Relaxed structures from a DFT study of the aqueous equilibrium [In(C6H5O2)(H2O)5]²⁺ ⇌ [In(C6H4O2)(H2O)4]⁺ + H2O + H⁺; ligand, in any protonation state: catecholate

They can include metastable forms and fragments. Learned potentials proposed many of the starting structures.

A dissolved species (6 C, 15 H, 1 In and 7 O atoms, charge +2, singlet), relaxed in B3LYP-D4 in a continuum of water:
29
pbc="F F F"
In -0.224 0.589 1.573
O -1.223 0.027 -0.15
C -0.723 -0.276 -1.361
C -1.174 0.415 -2.501
C -0.735 0.078 -3.784
C 0.182 -0.963 -3.959
C 0.657 -1.656 -2.84
C 0.213 -1.322 -1.56
O 0.694 -1.981 -0.443
H -1.893 1.223 -2.352
H -1.112 0.631 -4.648
H 0.532 -1.239 -4.956
H 1.378 -2.471 -2.95
O 1.88 0.247 0.885
O -2.168 0.948 2.581
O -0.136 2.755 1.077
O -0.211 -1.566 2.156
O 0.695 1.192 3.498
H 2.236 0.933 0.294
H 0.069 -2.018 1.326
H 1.62 0.91 3.608
H 0.666 3.219 1.378
H -2.127 1.486 3.391
H 1.245 -2.736 -0.704
H 0.438 -1.813 2.837
H 0.222 0.886 4.292
H -2.664 0.145 2.818
H 1.877 -0.587 0.368
H -0.216 2.945 0.126

A dissolved species (6 C, 17 H, 1 In and 8 O atoms, charge +2, singlet), relaxed in B3LYP-D4 in a continuum of water:
32
pbc="F F F"
In -0.489 -1.429 -0.077
O -1.029 0.53 0.321
C -0.262 1.603 0.045
C -0.629 2.508 -0.966
C 0.122 3.66 -1.22
C 1.27 3.926 -0.467
C 1.663 3.031 0.534
C 0.909 1.885 0.789
O 1.292 0.968 1.748
H -1.53 2.288 -1.544
H -0.193 4.348 -2.009
H 1.865 4.823 -0.657
H 2.561 3.216 1.131
O 0.408 -0.832 -2.141
O -2.478 -2.115 0.942
O 1.831 -1.234 0.102
O -2.04 -1.949 -1.698
O 0.021 -3.554 -0.313
O 0.057 -1.602 2.207
H 2.027 1.319 2.276
H -0.02 -0.051 -2.531
H 1.338 -0.581 -2.007
H -2.397 -2.931 1.464
H -2.832 -1.449 1.555
H 1.99 -0.493 0.726
H 2.247 -2.014 0.507
H -2.931 -1.991 -1.311
H -2.103 -1.349 -2.46
H -0.703 -4.105 -0.659
H 0.33 -3.99 0.501
H 0.415 -0.717 2.42
H -0.71 -1.719 2.791

A dissolved species (6 C, 13 H, 1 In and 6 O atoms, charge +2, singlet), relaxed in B3LYP-D4 in a continuum of water:
26
pbc="F F F"
In -0.016 0.002 1.547
O 1.294 0.513 0.013
C 0.823 0.37 -1.237
C 1.643 0.549 -2.363
C 1.127 0.383 -3.653
C -0.214 0.034 -3.848
C -1.051 -0.145 -2.739
C -0.528 0.025 -1.464
O -1.297 -0.117 -0.312
H 2.691 0.814 -2.207
H 1.785 0.526 -4.514
H -0.613 -0.098 -4.856
H -2.103 -0.415 -2.857
O -0.836 2.04 1.937
O -1.659 -0.644 2.847
O 1.31 0.355 3.27
O 0.432 -2.181 1.472
H 1.038 -0.095 4.09
H -2.064 -1.498 2.612
H 1.133 -2.405 0.834
H -0.2 2.652 2.347
H -2.391 -0.007 2.934
H -1.162 2.49 1.138
H 2.24 0.108 3.123
H 0.702 -2.58 2.318
H -2.084 -0.675 -0.43

A dissolved species (6 C, 15 H, 1 In and 7 O atoms, charge +2, singlet), relaxed in B3LYP-D4 in a continuum of water:
29
pbc="F F F"
In 1.454 0.501 -0.605
O 0.052 0.858 0.873
C -1.178 0.347 1.052
C -2.281 1.207 1.205
C -3.564 0.715 1.464
C -3.777 -0.663 1.567
C -2.699 -1.539 1.406
C -1.418 -1.046 1.154
O -0.347 -1.9 0.967
H -2.101 2.282 1.125
H -4.396 1.413 1.584
H -4.775 -1.06 1.768
H -2.841 -2.622 1.476
O 2.353 -1.046 0.741
O 3.178 0.157 -1.958
O 2.744 2.066 0.291
O 0.681 1.954 -2.102
O 0.316 -1.115 -1.644
H -0.608 -2.816 1.152
H 1.581 -1.565 1.057
H 2.954 -1.682 0.316
H 2.966 0.225 -2.906
H 3.62 -0.703 -1.842
H 2.265 2.777 0.752
H 3.361 2.504 -0.321
H 0.241 1.551 -2.872
H 1.343 2.57 -2.464
H 0.036 -1.747 -0.946
H 0.84 -1.624 -2.287

A dissolved species (6 C, 17 H, 1 In and 8 O atoms, charge +2, singlet), relaxed in B3LYP-D4 in a continuum of water:
32
pbc="F F F"
In -0.071 1.423 -0.581
O 1.723 -0.816 1.485
C 0.845 -1.799 1.07
C 0.584 -2.927 1.849
C -0.338 -3.886 1.415
C -1.005 -3.703 0.199
C -0.744 -2.57 -0.578
C 0.188 -1.6 -0.169
O 0.479 -0.545 -0.952
H 1.111 -3.045 2.8
H -0.534 -4.767 2.03
H -1.731 -4.442 -0.148
H -1.256 -2.415 -1.531
O -1.653 2.004 -2.168
O -0.305 3.584 -0.216
O -2.169 0.687 0.112
O 2.114 1.856 0.18
O 1.152 1.899 -2.493
O -0.098 1.247 1.737
H 2.194 -1.102 2.284
H -1.39 2.698 -2.796
H -1.949 1.256 -2.714
H -1.226 3.895 -0.163
H 0.135 3.902 0.591
H -2.638 0.138 -0.539
H -2.096 0.139 0.911
H 2.795 2.125 -0.458
H 2.43 1.018 0.568
H 1.995 1.416 -2.54
H 0.691 1.682 -3.322
H 0.176 2.068 2.179
H 0.59 0.58 1.959

A dissolved species with 12 outer waters (6 C, 39 H, 1 In and 19 O atoms, charge +2, singlet), relaxed in B3LYP-D4 in a continuum of water:
65
pbc="F F F"
In -0.411 0.526 0.579
O -1.49 -0.261 -1.056
C -1.299 0.064 -2.347
C -2.144 0.973 -3.004
C -1.951 1.303 -4.349
C -0.895 0.728 -5.062
C -0.038 -0.182 -4.427
C -0.241 -0.52 -3.085
O 0.585 -1.395 -2.424
H -2.958 1.422 -2.428
H -2.623 2.013 -4.836
H -0.728 0.982 -6.111
H 0.79 -0.64 -4.972
O 1.549 -0.166 -0.239
O -2.245 1.386 1.469
O -0.112 2.514 -0.366
O -0.751 -1.442 1.473
O 0.699 1.249 2.361
H 2.169 0.574 -0.506
H -0.484 -2.179 0.855
H 1.312 0.584 2.793
H 0.598 2.997 0.139
H -2.045 1.785 2.351
H 1.275 -1.798 -3.024
H -0.437 -1.656 2.391
H 0.065 1.553 3.065
H -2.922 0.673 1.663
H 1.329 -0.657 -1.074
H 0.229 2.477 -1.296
O 3.082 1.861 -1.019
H 3.965 1.674 -1.371
H 2.532 2.157 -1.783
O -0.011 -1.917 4.008
H 0.14 -2.838 4.267
H 0.874 -1.476 4.014
O 2.981 -1.946 1.342
H 2.514 -1.345 0.717
H 3.908 -1.936 1.059
O -1.332 1.913 3.968
H -1.737 1.065 4.302
H -1.447 2.586 4.655
O 2.434 -2.552 -3.931
H 3.129 -1.939 -4.222
H 2.906 -3.245 -3.442
O 1.999 3.406 1.065
H 2.587 2.942 0.431
H 1.738 2.71 1.703
O 1.114 2.535 -2.807
H 0.839 1.859 -3.452
H 1.08 3.379 -3.284
O -3.895 -0.622 2.038
H -3.806 -1.165 1.207
H -4.838 -0.415 2.122
O -2.376 -0.509 4.473
H -2.89 -0.648 3.65
H -1.569 -1.059 4.366
O -0.122 -3.237 -0.394
H 0.068 -2.631 -1.143
H 0.713 -3.702 -0.232
O 2.271 -0.557 3.516
H 2.678 -1.085 2.776
H 2.995 -0.261 4.088
O -3.494 -1.864 -0.33
H -2.739 -1.294 -0.644
H -3.116 -2.752 -0.245

A dissolved species with 12 outer waters (6 C, 37 H, 1 In and 18 O atoms, charge +2, singlet), relaxed in B3LYP-D4 in a continuum of water:
62
pbc="F F F"
In -0.106 -0.289 -0.122
O 1.333 0.056 -1.688
C 0.801 0.258 -2.916
C 1.569 0.71 -3.996
C 0.979 0.909 -5.251
C -0.383 0.66 -5.44
C -1.167 0.205 -4.37
C -0.573 0.006 -3.127
O -1.256 -0.444 -2.028
H 2.633 0.902 -3.839
H 1.593 1.26 -6.084
H -0.844 0.815 -6.418
H -2.233 0.001 -4.495
O -0.763 1.806 0.029
O -1.929 -0.671 1.099
O 1.436 -0.273 1.392
O 0.054 -2.495 -0.2
H 1.212 -0.703 2.273
H -2.314 -1.552 0.841
H 0.88 -2.712 -0.711
H -0.59 2.177 0.952
H -2.626 -0.004 0.847
H -0.333 2.439 -0.623
H 1.825 0.625 1.59
H 0.139 -2.925 0.708
H -2.274 -0.556 -2.083
O 2.432 2.173 1.735
H 2.655 2.292 0.775
H 3.267 2.247 2.221
O 0.758 -1.393 3.672
H 1.402 -1.355 4.421
H 0.004 -0.8 3.897
O -3.756 -0.816 -1.787
H -3.641 -1.613 -1.225
H -3.897 -0.083 -1.149
O -0.238 2.642 2.458
H 0.734 2.531 2.396
H -0.567 1.879 2.985
O -3.505 1.246 0.094
H -4.079 1.828 0.614
H -2.667 1.736 -0.051
O -1.326 0.353 3.648
H -2.067 0.411 4.27
H -1.684 -0.07 2.838
O 2.741 2.215 -0.957
H 3.597 2.276 -1.405
H 2.334 1.351 -1.241
O 0.422 3.471 -1.654
H 0.364 4.386 -1.339
H 1.352 3.191 -1.478
O 2.282 -2.529 -1.713
H 2.151 -1.551 -1.744
H 3.112 -2.661 -1.23
O -2.8 -2.894 -0.103
H -3.167 -3.7 0.291
H -1.893 -3.119 -0.387
O 0.223 -3.598 2.183
H 0.376 -2.852 2.817
H -0.626 -3.987 2.442
O 2.552 -1.355 5.747
H 3.453 -1.575 5.461
H 2.635 -0.48 6.158

A dissolved species with 12 outer waters (6 C, 41 H, 1 In and 20 O atoms, charge +2, singlet), relaxed in B3LYP-D4 in a continuum of water:
68
pbc="F F F"
In -0.606 -0.082 -0.029
O -1.099 1.936 0.373
C -0.386 2.967 -0.125
C -0.75 3.601 -1.322
C -0.006 4.672 -1.83
C 1.124 5.123 -1.143
C 1.507 4.502 0.053
C 0.763 3.432 0.562
O 1.113 2.781 1.714
H -1.631 3.229 -1.851
H -0.311 5.149 -2.765
H 1.713 5.957 -1.53
H 2.387 4.846 0.601
O 0.62 0.328 -1.792
O -1.978 -0.584 1.648
O 1.215 0.146 1.239
O -2.257 -0.504 -1.469
O -0.049 -2.213 -0.152
O 0.117 -0.994 3.581
H 1.938 3.162 2.122
H 0.14 0.341 -2.653
H 1.361 0.998 -1.786
H -2.385 -1.494 1.626
H -2.694 0.095 1.729
H 1.282 1.111 1.475
H 2.06 -0.094 0.761
H -3.092 0.041 -1.331
H -1.96 -0.383 -2.408
H -0.796 -2.713 -0.599
H 0.043 -2.655 0.75
H 0.728 -0.607 2.921
H -0.753 -0.773 3.194
O 1.628 -5.469 2.739
H 2.523 -5.202 3.003
H 1.318 -6.028 3.469
O -2.275 -3.301 -1.136
H -2.531 -2.389 -1.383
H -2.622 -3.402 -0.223
O 0.615 -2.457 -4.072
H 0.161 -3.313 -4.04
H 1.199 -2.451 -3.278
O -4.425 0.932 -1.018
H -4.261 1.242 -0.094
H -5.226 0.388 -0.971
O -0.054 -3.37 2.207
H 0.101 -2.632 2.845
H 0.567 -4.103 2.437
O -3.484 1.653 1.436
H -3.783 2.265 2.125
H -2.615 1.997 1.09
O 3.315 3.72 2.914
H 4.123 3.547 2.405
H 3.464 3.283 3.768
O 3.388 -0.439 -0.205
H 4.196 -0.744 0.234
H 3.092 -1.181 -0.789
O -2.707 -3.162 1.616
H -1.814 -3.439 1.938
H -3.35 -3.513 2.25
O 2.763 1.862 -1.639
H 2.58 2.627 -1.068
H 3.18 1.187 -1.059
O -0.983 -0.29 -3.843
H -0.463 -1.115 -4.036
H -1.21 0.116 -4.692
O 2.197 -2.418 -1.731
H 1.414 -2.437 -1.129
H 2.619 -3.285 -1.632

A dissolved species with 12 outer waters (6 C, 41 H, 1 In and 20 O atoms, charge +2, singlet), relaxed in B3LYP-D4 in a continuum of water:
68
pbc="F F F"
In -0.603 0.868 0.621
O -1.599 0.077 -1.07
C -1.02 0.097 -2.299
C -1.326 1.106 -3.222
C -0.734 1.131 -4.49
C 0.181 0.135 -4.847
C 0.491 -0.886 -3.941
C -0.103 -0.915 -2.676
O 0.168 -1.902 -1.772
H -2.029 1.884 -2.919
H -0.988 1.928 -5.193
H 0.654 0.144 -5.832
H 1.2 -1.671 -4.211
O 1.722 0.668 -0.406
O -2.144 2.523 1.179
O -0.102 2.785 -0.486
O 0.159 -1.279 0.822
O 0.446 1.469 2.409
H 1.805 1.145 -1.264
H 0.277 -1.611 -0.105
H 1.384 1.758 2.223
H 0.398 3.438 0.082
H -2.156 3.191 0.476
H 0.855 -2.543 -2.103
H 0.923 -1.574 1.379
H 0.5 0.736 3.098
H -3.077 2.208 1.286
H 2.004 -0.242 -0.583
H 0.442 2.685 -1.301
O -2.117 -0.085 2.057
H -3.044 0.225 1.924
H -2.152 -1.069 2.043
O 2.849 2.218 1.577
H 2.72 1.616 0.812
H 3.683 1.952 2.034
O 1.992 -3.701 -2.533
H 1.933 -4.501 -1.986
H 2.903 -3.388 -2.411
O 0.664 -0.441 4.206
H 1.088 -1.188 3.718
H -0.205 -0.775 4.478
O 1.336 4.432 1.052
H 2.034 3.773 1.276
H 1.786 5.125 0.546
O -4.25 0.742 -1.239
H -3.282 0.532 -1.193
H -4.66 -0.06 -1.595
O 1.626 2.295 -2.578
H 2.338 2.894 -2.85
H 1.204 1.98 -3.397
O -1.858 -2.842 1.744
H -1.041 -2.398 1.417
H -2.392 -2.9 0.919
O 1.776 -2.393 2.634
H 2.718 -2.618 2.648
H 1.273 -3.243 2.737
O -4.438 1.145 1.392
H -4.567 0.967 0.422
H -5.304 1.337 1.78
O 0.078 -4.517 2.894
H -0.715 -4.115 2.474
H 0.274 -5.304 2.363
O -2.982 -2.347 -0.749
H -2.455 -1.517 -0.838
H -2.633 -2.93 -1.439
O 5.143 1.577 2.932
H 5.051 0.802 3.508
H 5.902 1.369 2.364
